Relaxed crystal structures

Pd4As (P-421c), relaxed in r2SCAN:
{"group": "P-42_1c", "cell": {"a": 5.209, "c": 5.706}, "sites": [["Pd", "8e", 0.1245, 0.2668, 0.3458], ["As", "2a", 0, 0, 0]]}

RhPd4 (I4/m), relaxed in r2SCAN:
{"group": "I4/m", "cell": {"a": 6.172, "c": 3.888}, "sites": [["Rh", "2a", 0, 0, 0], ["Pd", "8h", 0.2015, 0.3988, 0]]}

ThPd4 (Imma), relaxed in r2SCAN:
{"group": "Imma", "cell": {"a": 4.32, "b": 5.836, "c": 14.15}, "sites": [["Th", "4e", 0, 0.25, 0.3893], ["Pd", "4a", 0, 0, 0], ["Pd", "4e", 0, 0.25, 0.6047], ["Pd", "8h", 0, 0.0171, 0.8059]]}

ThPd4 (P4/m), relaxed in r2SCAN:
{"group": "P4/m", "cell": {"a": 9.237, "c": 4.151}, "sites": [["Th", "4j", 0.1954, 0.3896, 0], ["Pd", "1a", 0, 0, 0], ["Pd", "1c", 0.5, 0.5, 0], ["Pd", "4j", 0.2961, 0.0981, 0], ["Pd", "4k", 0.0977, 0.1939, 0.5], ["Pd", "4k", 0.4037, 0.298, 0.5], ["Pd", "2f", 0, 0.5, 0.5]]}

YPd4 (P4/m), relaxed in r2SCAN:
{"group": "P4/m", "cell": {"a": 9.067, "c": 4.073}, "sites": [["Y", "4j", 0.1973, 0.3984, 0], ["Pd", "1a", 0, 0, 0], ["Pd", "1c", 0.5, 0.5, 0], ["Pd", "4j", 0.2918, 0.098, 0], ["Pd", "4k", 0.0965, 0.1925, 0.5], ["Pd", "4k", 0.3986, 0.2991, 0.5], ["Pd", "2f", 0, 0.5, 0.5]]}
